Relaxed point defects in ZnMoO4 (P-1)

Each is one defect in a periodic cell, named by the atoms that it adds and removes. Nearby atoms may have rearranged, and its site needn't be the most stable one. Unless it was free, the lattice is the bulk crystal's, which may come from another functional.

Ni in place of one Zn atom (Mo12NiO48Zn11, atomic moments summing to 2 μB), loosely relaxed in r2SCAN:
72
Lattice="-5.1468 -8.2401 0.0002 -4.1529 1.6775 -9.1009 8.761 -8.0465 -0.0188" pbc="T T T"
O 0.023 -10.144 -8.455
O -6.933 -7.456 -8.508
O -0.008 -7.335 -8.467
O -1.802 -1.977 -8.533
O -6.973 -4.315 -8.408
O -0.021 -4.181 -8.433
Zn -4.916 -4.166 -8.283
Zn 2.037 -4.071 -8.295
O -1.089 -12.672 -7.813
O -2.895 -4.513 -7.823
Mo 0.386 -11.639 -7.662
Mo -1.433 -3.451 -7.697
O -5.088 -5.842 -6.96
O -3.219 -10.82 -6.868
Mo -6.562 -6.871 -6.924
Mo 0.392 -6.765 -6.89
O 1.859 -5.728 -6.95
O -5.041 -2.686 -6.841
O -3.064 -7.969 -6.515
O 3.867 -7.882 -6.511
Zn -3.127 -6.027 -6.504
Zn 3.816 -5.944 -6.489
O 0.764 -14.036 -6.252
O -1.04 -5.881 -6.202
O -1.095 -3.114 -5.971
O 0.73 -11.307 -5.933
O -6.224 -8.242 -5.92
O 0.74 -8.141 -5.89
Mo -3.012 -9.536 -5.701
Mo 3.929 -9.446 -5.694
O -1.462 -9.69 -4.912
O -3.278 -1.542 -4.894
Zn 0.556 -9.776 -4.669
O -3.2 -5.086 -4.707
O 3.759 -4.996 -4.697
Zn -1.256 -1.62 -4.672
Zn 0.726 -12.997 -4.463
O -4.29 -9.599 -4.417
O 2.661 -9.504 -4.4
Zn -1.087 -4.85 -4.445
O 2.738 -13.065 -4.216
O 0.931 -4.9 -4.181
Mo -4.471 -5.165 -3.416
Mo 2.487 -5.037 -3.402
O 0.555 -11.46 -3.196
O -1.299 -6.503 -3.228
O 5.696 -6.394 -3.244
O -1.251 -3.317 -3.198
O 0.506 -8.734 -2.893
O -1.291 -0.603 -2.887
Zn -4.355 -8.676 -2.614
Zn 2.585 -8.543 -2.606
O -4.401 -6.736 -2.608
O 2.543 -6.597 -2.57
O 4.492 -11.928 -2.264
O 2.696 -3.73 -2.26
O 4.543 -8.778 -2.168
Mo -0.943 -7.87 -2.22
Mo 6.028 -7.764 -2.232
O -2.403 -8.929 -2.15
Mo 0.874 -11.125 -1.464
Mo -0.915 -2.982 -1.464
O 2.335 -10.068 -1.294
O 0.565 -1.958 -1.291
Ni -2.576 -10.508 -0.846
Zn 4.369 -10.442 -0.835
O 1.265 -12.618 -0.678
O -0.554 -10.446 -0.707
O 6.439 -10.306 -0.73
O -0.541 -7.286 -0.651
O 6.424 -7.181 -0.659
O -0.565 -4.481 -0.67

Ni in place of one Zn atom (Mo12NiO48Zn11, charge +2), loosely relaxed in r2SCAN:
72
Lattice="-5.1468 -8.2401 0.0002 -4.1529 1.6775 -9.1009 8.761 -8.0465 -0.0188" pbc="T T T"
O -0.038 -7.365 -8.503
O -7.003 -7.417 -8.372
O -0.02 -4.213 -8.409
O -1.785 -1.978 -8.43
O 0.154 -10.241 -8.341
O -6.952 -4.467 -8.27
Zn -4.851 -4.177 -8.289
Zn 2.014 -4.073 -8.248
O -1.051 -12.725 -7.825
O -2.875 -4.54 -7.775
Mo 0.422 -11.75 -7.562
Mo -1.417 -3.48 -7.646
O 1.876 -5.767 -6.981
Mo 0.392 -6.801 -6.929
O -5.036 -5.895 -6.943
O -5.102 -2.718 -6.863
O -3.19 -10.875 -6.804
Mo -6.553 -6.818 -6.828
O -3.044 -8.019 -6.497
O 3.919 -7.907 -6.504
Zn -3.073 -6.083 -6.482
Zn 3.788 -6.003 -6.508
O -1.013 -5.928 -6.174
O 0.717 -13.958 -6.095
O 0.756 -8.191 -5.96
O -1.056 -3.184 -5.915
O -6.244 -8.182 -5.826
O 0.698 -11.457 -5.721
Mo -3.007 -9.569 -5.657
Mo 3.932 -9.491 -5.713
O -1.461 -9.712 -4.85
O -3.276 -1.644 -4.933
Zn 0.552 -9.73 -4.683
O -3.306 -5.099 -4.689
O 3.927 -4.853 -4.748
Zn -1.264 -1.657 -4.654
Ni 0.672 -12.938 -4.526
O 2.538 -12.97 -4.412
O -4.313 -9.597 -4.393
O 2.657 -9.539 -4.421
Zn -1.009 -4.839 -4.448
O 1.059 -4.822 -4.25
Mo -4.649 -5.125 -3.513
O 5.713 -6.158 -3.386
Mo 2.576 -4.991 -3.433
O -1.198 -6.487 -3.261
O 0.53 -11.644 -3.197
O -1.239 -3.326 -3.191
O 0.51 -8.819 -2.883
O -1.374 -0.513 -2.93
O -4.622 -6.688 -2.719
O 2.599 -6.588 -2.704
Zn -4.394 -8.641 -2.615
Zn 2.589 -8.553 -2.647
O 4.332 -11.937 -2.326
Mo 6.011 -7.584 -2.334
O 4.569 -8.606 -2.244
Mo -0.92 -7.86 -2.233
O 2.71 -3.767 -2.213
O -2.444 -8.811 -2.115
Mo 0.899 -11.141 -1.47
Mo -0.94 -2.997 -1.453
O 2.382 -10.104 -1.354
O 0.495 -1.9 -1.29
Zn -2.624 -10.491 -0.779
Zn 4.361 -10.49 -0.813
O 6.363 -10.388 -0.759
O 6.413 -7.051 -0.753
O -0.515 -10.42 -0.75
O -0.511 -7.271 -0.669
O -0.546 -4.482 -0.658
O 1.292 -12.557 -0.579

Ni in place of one Zn atom (Mo12NiO48Zn11, charge -2, atomic moments summing to 1.9 μB), loosely relaxed in r2SCAN:
72
Lattice="-5.1468 -8.2401 0.0002 -4.1529 1.6775 -9.1009 8.761 -8.0465 -0.0188" pbc="T T T"
O 0.054 -10.115 -8.454
O -6.986 -7.444 -8.489
O -0.015 -7.311 -8.475
O -1.732 -2.025 -8.45
O -6.993 -4.373 -8.389
O 0.019 -4.255 -8.395
Zn -4.937 -4.157 -8.269
Zn 2.059 -4.084 -8.281
O -1.095 -12.619 -7.774
O -2.902 -4.524 -7.802
Mo 0.388 -11.624 -7.644
Mo -1.396 -3.524 -7.633
O 1.935 -5.797 -6.99
Mo -6.591 -6.861 -6.911
Mo 0.417 -6.741 -6.9
O -5.102 -5.834 -6.944
O -5.065 -2.682 -6.856
O -3.24 -10.843 -6.818
Ni 3.88 -6.016 -6.686
O -3.061 -7.981 -6.529
Zn -3.138 -6.044 -6.511
O 3.85 -7.882 -6.425
O 0.708 -14.083 -6.246
O -1.042 -5.837 -6.238
O 0.73 -11.315 -5.896
O -6.226 -8.239 -5.905
O 0.715 -8.129 -5.889
O -1.074 -3.151 -5.904
Mo -3.016 -9.537 -5.681
Mo 3.927 -9.458 -5.672
O -1.466 -9.689 -4.89
O -3.269 -1.563 -4.869
Zn 0.564 -9.76 -4.669
O -3.215 -5.12 -4.706
O 3.756 -4.938 -4.688
Zn -1.269 -1.609 -4.671
Zn 0.665 -12.987 -4.49
O -4.287 -9.572 -4.397
O 2.64 -9.541 -4.378
Zn -1.066 -4.846 -4.449
O 2.714 -13.061 -4.25
O 0.939 -4.906 -4.296
Mo 2.48 -5.052 -3.457
Mo -4.501 -5.155 -3.433
O 0.553 -11.468 -3.179
O -1.26 -6.467 -3.225
O 5.704 -6.373 -3.244
O -1.268 -3.314 -3.203
O 0.501 -8.738 -2.893
O -1.287 -0.592 -2.896
Zn -4.366 -8.652 -2.583
Zn 2.597 -8.556 -2.625
O -4.447 -6.709 -2.584
O 2.551 -6.63 -2.636
O 4.468 -11.894 -2.313
O 2.639 -3.757 -2.275
O 4.551 -8.765 -2.15
Mo -0.928 -7.844 -2.203
Mo 6.036 -7.747 -2.23
O -2.418 -8.859 -2.145
Mo 0.882 -11.11 -1.455
Mo -0.939 -2.974 -1.467
O 2.359 -10.067 -1.301
O 0.545 -1.947 -1.301
Zn -2.582 -10.565 -0.832
Zn 4.373 -10.428 -0.827
O -0.532 -10.386 -0.695
O 6.417 -10.29 -0.717
O 6.47 -7.176 -0.658
O -0.6 -4.483 -0.661
O 1.247 -12.601 -0.629
O -0.512 -7.284 -0.62

Ni in place of one Zn atom (Mo12NiO48Zn11, charge -1, atomic moments summing to 1 μB), loosely relaxed in r2SCAN:
72
Lattice="-5.1468 -8.2401 0.0002 -4.1529 1.6775 -9.1009 8.761 -8.0465 -0.0188" pbc="T T T"
O 0.008 -10.124 -8.46
O -6.947 -7.45 -8.498
O 0.009 -7.329 -8.482
O -6.988 -4.331 -8.41
O 0.012 -4.21 -8.402
O -1.773 -2.015 -8.419
Zn -4.93 -4.163 -8.273
Zn 2.063 -4.087 -8.285
O -1.087 -12.648 -7.811
O -2.885 -4.538 -7.819
Mo 0.377 -11.623 -7.662
Mo -1.407 -3.512 -7.637
O -5.098 -5.824 -6.955
O 1.947 -5.802 -7.018
O -3.223 -10.824 -6.854
Mo -6.579 -6.859 -6.917
Mo 0.43 -6.748 -6.911
O -5.04 -2.684 -6.877
Ni 3.904 -6.069 -6.815
O -3.068 -7.976 -6.512
Zn -3.132 -6.042 -6.503
O 3.86 -7.893 -6.432
O 0.709 -14.077 -6.284
O -1.025 -5.838 -6.254
O 0.722 -11.318 -5.916
O -6.218 -8.229 -5.905
O 0.738 -8.128 -5.898
O -1.076 -3.151 -5.913
Mo -3.008 -9.542 -5.691
Mo 3.937 -9.468 -5.683
O -1.455 -9.684 -4.909
O -3.259 -1.57 -4.879
Zn 0.576 -9.759 -4.692
O -3.219 -5.098 -4.714
Zn -1.263 -1.604 -4.682
O 3.752 -4.862 -4.617
Zn 0.642 -12.987 -4.518
Zn -1.067 -4.848 -4.464
O -4.286 -9.601 -4.408
O 2.641 -9.559 -4.394
O 2.7 -13.082 -4.264
O 0.93 -4.901 -4.287
Mo -4.515 -5.159 -3.448
Mo 2.461 -5.039 -3.429
O 5.692 -6.403 -3.296
O 0.574 -11.482 -3.167
O -1.275 -6.478 -3.246
O -1.262 -3.335 -3.181
O 0.49 -8.744 -2.903
O -1.294 -0.609 -2.897
Zn 2.598 -8.56 -2.653
Zn -4.367 -8.662 -2.61
O -4.445 -6.722 -2.623
O 2.546 -6.638 -2.648
O 4.432 -11.916 -2.301
Mo 6.023 -7.755 -2.266
O -2.415 -8.867 -2.173
O 4.555 -8.783 -2.18
Mo -0.937 -7.848 -2.232
O 2.584 -3.777 -2.205
Mo 0.898 -11.118 -1.455
Mo -0.923 -2.986 -1.46
O 2.351 -10.049 -1.302
O 0.526 -1.92 -1.289
Zn -2.586 -10.559 -0.826
Zn 4.362 -10.438 -0.836
O -0.527 -10.415 -0.711
O 6.418 -10.339 -0.724
O -0.536 -7.267 -0.659
O 6.425 -7.15 -0.702
O -0.542 -4.478 -0.667
O 1.283 -12.598 -0.638

Ni in place of one Zn atom (Mo12NiO48Zn11, charge +1, atomic moments summing to 1 μB), loosely relaxed in r2SCAN:
72
Lattice="-5.1468 -8.2401 0.0002 -4.1529 1.6775 -9.1009 8.761 -8.0465 -0.0188" pbc="T T T"
O -1.85 -1.886 -8.743
O -6.943 -7.456 -8.571
O -0.038 -4.12 -8.479
O 0.047 -10.155 -8.436
O -0.035 -7.329 -8.439
O -6.951 -4.336 -8.39
Zn -4.914 -4.143 -8.26
Zn 2.043 -4.053 -8.274
O -1.081 -12.675 -7.827
O -2.88 -4.462 -7.828
Mo -1.452 -3.353 -7.817
Mo 0.399 -11.655 -7.652
Mo -6.558 -6.858 -6.969
O -5.07 -5.851 -6.974
O 1.845 -5.699 -6.97
Mo 0.386 -6.747 -6.871
O -3.148 -10.813 -6.828
O -5.011 -2.665 -6.837
O -3.029 -7.952 -6.513
O 3.876 -7.867 -6.498
Zn -3.098 -5.995 -6.501
Zn 3.804 -5.937 -6.5
O 0.775 -14.023 -6.293
O -1.088 -2.928 -6.158
O -1.025 -5.856 -6.145
O -6.243 -8.215 -5.955
O 0.717 -11.321 -5.912
O 0.77 -8.114 -5.873
Mo -2.979 -9.509 -5.68
Mo 3.948 -9.429 -5.681
O -3.263 -1.516 -4.87
O -1.446 -9.637 -4.839
Zn 0.584 -9.751 -4.701
O -3.177 -5.138 -4.657
O 3.738 -5.006 -4.692
Zn -1.247 -1.63 -4.678
Zn 0.736 -13.002 -4.489
O -4.298 -9.569 -4.43
O 2.673 -9.493 -4.391
Zn -1.107 -5.045 -4.301
O 2.742 -13.071 -4.222
O 0.918 -4.997 -4.118
Mo -4.484 -5.179 -3.393
Mo 2.496 -5.035 -3.375
O 5.707 -6.439 -3.32
O 0.579 -11.482 -3.181
O -1.237 -3.371 -3.245
O -1.345 -6.703 -3.135
O 0.557 -8.761 -2.861
O -1.295 -0.66 -2.859
Zn -4.414 -8.67 -2.623
Zn 2.629 -8.53 -2.604
O -4.433 -6.742 -2.563
O 2.612 -6.57 -2.511
O 4.472 -11.935 -2.251
O 2.701 -3.663 -2.285
Mo 6.03 -7.762 -2.247
O -2.494 -9.071 -2.085
O 4.553 -8.781 -2.127
Mo -0.923 -8.037 -2.118
Mo 0.834 -11.063 -1.473
Mo -0.922 -3.036 -1.499
O 2.33 -10.084 -1.287
O 0.56 -2.003 -1.288
Ni -2.624 -10.47 -0.889
Zn 4.37 -10.45 -0.807
O -0.634 -10.241 -0.825
O 6.442 -10.377 -0.744
O 6.422 -7.113 -0.699
O -0.566 -4.54 -0.721
O 1.11 -12.525 -0.608
O -0.503 -7.353 -0.61

Ni in place of one Zn atom (Mo12NiO48Zn11, charge +2), loosely relaxed in HSE06:
72
Lattice="-5.1468 -8.2401 0.0002 -4.1529 1.6775 -9.1009 8.761 -8.0465 -0.0188" pbc="T T T"
O -1.847 -1.883 -8.771
O -6.961 -7.52 -8.691
O -0.079 -4.11 -8.465
O 0.071 -10.193 -8.43
O -0.025 -7.351 -8.425
O -6.964 -4.352 -8.369
Zn 2.035 -4.057 -8.256
Zn -4.927 -4.131 -8.234
O -1.072 -12.685 -7.812
O -2.882 -4.454 -7.829
Mo -1.474 -3.341 -7.83
Mo 0.396 -11.675 -7.644
Mo -6.573 -6.914 -7.057
O -5.107 -5.931 -7.011
O 1.831 -5.717 -6.966
Mo 0.384 -6.758 -6.876
O -3.154 -10.799 -6.825
O -5.003 -2.655 -6.801
O -3.04 -7.972 -6.534
O 3.877 -7.888 -6.472
Zn -3.092 -6.008 -6.503
Zn 3.788 -5.949 -6.484
O 0.81 -14.094 -6.331
O -1.007 -5.86 -6.153
O -1.121 -2.935 -6.184
O -6.265 -8.245 -6.059
O 0.699 -11.359 -5.911
O 0.755 -8.099 -5.877
Mo -2.988 -9.502 -5.694
Mo 3.947 -9.428 -5.657
O -1.47 -9.626 -4.864
O -3.274 -1.504 -4.859
Zn 0.575 -9.751 -4.723
O -3.173 -5.132 -4.656
Zn -1.253 -1.633 -4.676
O 3.732 -5 -4.635
Zn 0.777 -13.027 -4.498
O -4.309 -9.544 -4.461
O 2.668 -9.476 -4.385
Zn -1.099 -5.031 -4.322
O 2.774 -13.06 -4.216
O 0.975 -4.927 -4.064
Mo -4.467 -5.156 -3.396
O 5.741 -6.481 -3.327
Mo 2.52 -4.972 -3.327
O -1.19 -3.38 -3.202
O 0.571 -11.503 -3.132
O -1.3 -6.693 -3.134
O 0.532 -8.778 -2.825
O -1.285 -0.683 -2.812
Zn -4.409 -8.633 -2.654
Zn 2.625 -8.515 -2.59
O -4.411 -6.699 -2.569
O 2.602 -6.5 -2.503
O 4.479 -11.918 -2.269
Mo 6.036 -7.772 -2.24
O 2.726 -3.556 -2.239
O -2.482 -9.067 -2.113
O 4.554 -8.763 -2.097
Mo -0.927 -8.015 -2.123
Mo 0.77 -11.052 -1.458
Mo -0.86 -3.031 -1.489
O 2.251 -10.101 -1.261
O 0.685 -2.021 -1.283
Ni -2.617 -10.462 -0.924
Zn 4.377 -10.463 -0.802
O -0.762 -10.267 -0.792
O 6.517 -10.405 -0.746
O 6.404 -7.092 -0.724
O -0.536 -4.516 -0.722
O 1.038 -12.488 -0.603
O -0.52 -7.343 -0.629

Ni in place of one Zn atom (Mo12NiO48Zn11, charge +1, atomic moments summing to 1 μB), loosely relaxed in HSE06:
72
Lattice="-5.1468 -8.2401 0.0002 -4.1529 1.6775 -9.1009 8.761 -8.0465 -0.0188" pbc="T T T"
O -1.838 -1.895 -8.748
O -6.936 -7.468 -8.552
O -0.06 -4.113 -8.467
O 0.053 -10.177 -8.434
O -0.033 -7.333 -8.421
O -6.97 -4.322 -8.379
Zn -4.919 -4.138 -8.258
Zn 2.038 -4.046 -8.274
O -1.077 -12.672 -7.826
O -2.868 -4.456 -7.829
Mo -1.457 -3.344 -7.824
Mo 0.389 -11.659 -7.651
Mo -6.56 -6.865 -6.971
O -5.086 -5.867 -6.981
O 1.832 -5.713 -6.975
Mo 0.384 -6.75 -6.874
O -3.153 -10.798 -6.818
O -5.013 -2.654 -6.825
O -3.038 -7.971 -6.512
O 3.873 -7.883 -6.495
Zn -3.102 -6.003 -6.502
Zn 3.801 -5.942 -6.498
O 0.787 -14.036 -6.295
O -1.016 -5.861 -6.153
O -1.105 -2.936 -6.177
O -6.251 -8.2 -5.96
O 0.702 -11.327 -5.928
O 0.756 -8.099 -5.883
Mo -2.985 -9.508 -5.682
Mo 3.945 -9.428 -5.686
O -1.467 -9.627 -4.856
O -3.281 -1.514 -4.888
Zn 0.576 -9.75 -4.707
O 3.733 -5.017 -4.674
Zn -1.253 -1.629 -4.682
O -3.18 -5.15 -4.644
Zn 0.744 -13.005 -4.482
O -4.293 -9.558 -4.444
O 2.676 -9.481 -4.409
Zn -1.101 -5.047 -4.297
O 2.765 -13.08 -4.209
O 0.936 -5.005 -4.102
Mo -4.478 -5.181 -3.39
Mo 2.499 -5.034 -3.371
O 5.717 -6.451 -3.305
O 0.594 -11.473 -3.166
O -1.22 -3.365 -3.23
O -1.333 -6.718 -3.121
O 0.543 -8.751 -2.857
O -1.309 -0.647 -2.856
Zn -4.415 -8.666 -2.622
Zn 2.631 -8.525 -2.606
O -4.424 -6.726 -2.568
O 2.615 -6.554 -2.517
O 4.475 -11.95 -2.263
O 2.697 -3.675 -2.293
Mo 6.032 -7.756 -2.241
O -2.482 -9.068 -2.072
O 4.567 -8.765 -2.123
Mo -0.923 -8.037 -2.112
Mo 0.84 -11.059 -1.473
Mo -0.91 -3.031 -1.499
O 2.321 -10.087 -1.289
O 0.564 -2.008 -1.288
Ni -2.612 -10.471 -0.888
Zn 4.374 -10.455 -0.809
O 6.463 -10.387 -0.758
O -0.615 -10.258 -0.829
O 6.417 -7.108 -0.715
O -0.575 -4.518 -0.725
O 1.101 -12.503 -0.615
O -0.506 -7.349 -0.628

Ni in place of one Zn atom (Mo12NiO48Zn11, atomic moments summing to 2 μB), loosely relaxed in HSE06:
72
Lattice="-5.1468 -8.2401 0.0002 -4.1529 1.6775 -9.1009 8.761 -8.0465 -0.0188" pbc="T T T"
O -6.934 -7.456 -8.484
O -1.796 -2.003 -8.522
O 0.029 -10.164 -8.449
O -0.005 -7.343 -8.449
O -6.991 -4.303 -8.393
O -0.038 -4.178 -8.418
Zn -4.918 -4.159 -8.281
Zn 2.034 -4.064 -8.295
O -1.082 -12.67 -7.815
O -2.887 -4.515 -7.821
Mo 0.378 -11.641 -7.659
Mo -1.439 -3.459 -7.695
O -5.102 -5.854 -6.962
O 1.846 -5.745 -6.957
O -3.222 -10.81 -6.855
Mo -6.562 -6.873 -6.922
Mo 0.389 -6.771 -6.892
O -5.042 -2.673 -6.828
O -3.071 -7.988 -6.512
O 3.863 -7.898 -6.51
Zn -3.13 -6.035 -6.501
Zn 3.813 -5.949 -6.493
O 0.773 -14.046 -6.256
O -1.03 -5.892 -6.208
O -1.109 -3.121 -5.985
O 0.714 -11.312 -5.945
O -6.233 -8.224 -5.921
O 0.73 -8.127 -5.899
Mo -3.015 -9.537 -5.705
Mo 3.927 -9.445 -5.697
O -1.481 -9.685 -4.927
O -3.295 -1.537 -4.909
Zn 0.55 -9.773 -4.671
O -3.205 -5.099 -4.691
O 3.752 -5.011 -4.685
Zn -1.261 -1.619 -4.675
Zn 0.731 -13 -4.461
O -4.284 -9.588 -4.432
O 2.667 -9.493 -4.416
Zn -1.081 -4.854 -4.443
O 2.757 -13.071 -4.202
O 0.95 -4.91 -4.173
Mo -4.467 -5.165 -3.412
Mo 2.489 -5.041 -3.402
O 0.57 -11.455 -3.183
O -1.287 -6.512 -3.22
O 5.705 -6.408 -3.236
O -1.236 -3.311 -3.186
O 0.496 -8.721 -2.888
O -1.304 -0.591 -2.883
Zn -4.353 -8.67 -2.616
Zn 2.59 -8.54 -2.607
O -4.399 -6.718 -2.611
O 2.55 -6.585 -2.578
O 4.494 -11.941 -2.276
O 2.697 -3.747 -2.276
O 4.559 -8.764 -2.163
Mo -0.938 -7.86 -2.218
Mo 6.029 -7.758 -2.229
O -2.389 -8.905 -2.148
Mo 0.883 -11.122 -1.466
Mo -0.909 -2.98 -1.468
O 2.328 -10.071 -1.294
O 0.554 -1.958 -1.292
Ni -2.573 -10.512 -0.846
Zn 4.371 -10.448 -0.836
O 1.258 -12.596 -0.683
O -0.531 -10.45 -0.719
O 6.456 -10.316 -0.743
O -0.544 -7.276 -0.668
O 6.422 -7.174 -0.677
O -0.574 -4.457 -0.675

Ni in place of one Zn atom (Mo12NiO48Zn11, charge -1, atomic moments summing to 1.1 μB), loosely relaxed in HSE06:
72
Lattice="-5.1468 -8.2401 0.0002 -4.1529 1.6775 -9.1009 8.761 -8.0465 -0.0188" pbc="T T T"
O 0.024 -10.17 -8.486
O -1.774 -2.051 -8.516
O -6.982 -7.449 -8.431
O -0.001 -7.346 -8.448
O -6.986 -4.31 -8.425
O -0.049 -4.256 -8.393
Zn -4.925 -4.151 -8.278
Zn 2.039 -4.03 -8.327
O -1.079 -12.678 -7.827
O -2.895 -4.535 -7.808
Mo 0.381 -11.643 -7.691
Mo -1.431 -3.501 -7.677
O 1.857 -5.758 -6.965
Mo -6.574 -6.871 -6.881
Mo 0.397 -6.774 -6.893
O -5.11 -5.857 -6.946
O -3.241 -10.861 -6.782
O -5.05 -2.681 -6.832
O 3.9 -7.897 -6.554
O -3.104 -8.014 -6.539
Zn -3.133 -6.072 -6.52
Zn 3.827 -5.948 -6.514
O 0.78 -14.019 -6.215
O -1.033 -5.909 -6.204
O 0.725 -11.284 -5.998
O -1.1 -3.145 -5.969
O -6.239 -8.224 -5.877
O 0.73 -8.139 -5.904
Mo -3.031 -9.545 -5.689
Mo 3.939 -9.435 -5.717
O -1.486 -9.662 -4.935
O -3.284 -1.553 -4.931
O -3.191 -5.148 -4.71
O 3.743 -5.036 -4.704
Zn -1.253 -1.648 -4.653
Zn 0.546 -9.795 -4.635
Zn 0.731 -12.936 -4.422
O -4.285 -9.593 -4.401
O 2.693 -9.444 -4.439
Zn -1.083 -4.884 -4.428
O 2.781 -13.049 -4.213
O 0.943 -4.976 -4.186
Mo -4.449 -5.185 -3.425
Mo 2.491 -5.072 -3.418
O 0.541 -11.356 -3.289
O -1.296 -6.492 -3.158
O 5.744 -6.365 -3.224
O -1.214 -3.313 -3.2
O 0.503 -8.643 -2.896
O -1.299 -0.604 -2.879
Zn -4.359 -8.674 -2.589
Zn 2.593 -8.557 -2.577
O -4.424 -6.727 -2.595
O 2.579 -6.596 -2.564
O 4.569 -11.958 -2.312
O 2.684 -3.759 -2.314
O -2.407 -8.879 -2.151
O 4.591 -8.725 -2.188
Mo -0.937 -7.858 -2.176
Mo 6.055 -7.731 -2.231
Mo 0.836 -11.072 -1.483
Mo -0.922 -2.972 -1.47
O 2.409 -10.098 -1.374
O 0.539 -1.955 -1.269
Ni -2.535 -10.519 -0.867
Zn 4.332 -10.45 -0.869
O 6.427 -10.33 -0.756
O -0.589 -10.31 -0.713
O 6.453 -7.19 -0.664
O -0.58 -4.448 -0.668
O 1.123 -12.571 -0.6
O -0.532 -7.261 -0.629

Ni in place of one Zn atom (Mo12NiO48Zn11, charge -2), loosely relaxed in HSE06:
72
Lattice="-5.1468 -8.2401 0.0002 -4.1529 1.6775 -9.1009 8.761 -8.0465 -0.0188" pbc="T T T"
O -0.004 -10.165 -8.48
O -6.933 -7.566 -8.48
O -0.023 -7.341 -8.479
O -7.003 -4.286 -8.453
O 0.053 -4.418 -8.306
Zn -4.9 -4.18 -8.281
Zn 2.038 -4.061 -8.327
O -1.609 -2.104 -8.295
O -1.097 -12.653 -7.826
O -2.916 -4.552 -7.797
Mo 0.376 -11.639 -7.691
Mo -1.366 -3.636 -7.567
O -5.116 -5.888 -7.004
Mo -6.578 -6.925 -6.941
Mo 0.385 -6.731 -6.938
O 1.913 -5.813 -6.95
O -3.27 -10.838 -6.831
O -5.077 -2.714 -6.794
O -3.081 -8.015 -6.511
O 3.923 -7.932 -6.542
Zn -3.166 -6.068 -6.517
Zn 3.849 -5.965 -6.488
O 0.754 -14.036 -6.295
O -1.051 -5.888 -6.224
O 0.739 -11.281 -5.993
O -6.252 -8.252 -5.872
O 0.673 -8.101 -5.938
O -1.079 -3.223 -5.829
Mo -3.031 -9.561 -5.692
Mo 3.929 -9.464 -5.698
O -1.477 -9.735 -4.966
O -3.314 -1.602 -4.883
Zn 0.544 -9.764 -4.674
O -3.235 -5.166 -4.69
O 3.795 -5.011 -4.684
Zn -1.256 -1.636 -4.683
Zn 0.727 -12.979 -4.491
O -4.262 -9.607 -4.393
O 2.658 -9.446 -4.435
Zn -1.05 -4.812 -4.438
O 2.75 -13.049 -4.222
O 0.984 -4.887 -4.194
Mo -4.487 -5.2 -3.418
Mo 2.515 -5.021 -3.402
O 0.561 -11.41 -3.262
O -1.227 -6.405 -3.213
O 5.739 -6.385 -3.247
O -1.257 -3.314 -3.128
O 0.513 -8.67 -2.944
O -1.315 -0.594 -2.917
Zn 2.574 -8.499 -2.607
O -4.476 -6.746 -2.6
Zn -4.325 -8.714 -2.55
O 2.563 -6.558 -2.539
O 4.506 -11.97 -2.291
O 2.707 -3.716 -2.285
O -2.372 -8.753 -2.244
O 4.562 -8.724 -2.198
Mo -0.914 -7.797 -2.242
Mo 6.048 -7.748 -2.25
Mo 0.903 -11.099 -1.515
O 2.389 -10.065 -1.361
Mo -0.961 -2.949 -1.413
O 0.434 -1.896 -1.237
Zn 4.35 -10.442 -0.867
O -0.438 -10.325 -0.762
O 1.208 -12.586 -0.673
Ni -2.381 -10.845 -0.677
O 6.377 -10.283 -0.707
O -0.539 -7.248 -0.664
O 6.476 -7.185 -0.695
O -0.58 -4.412 -0.581
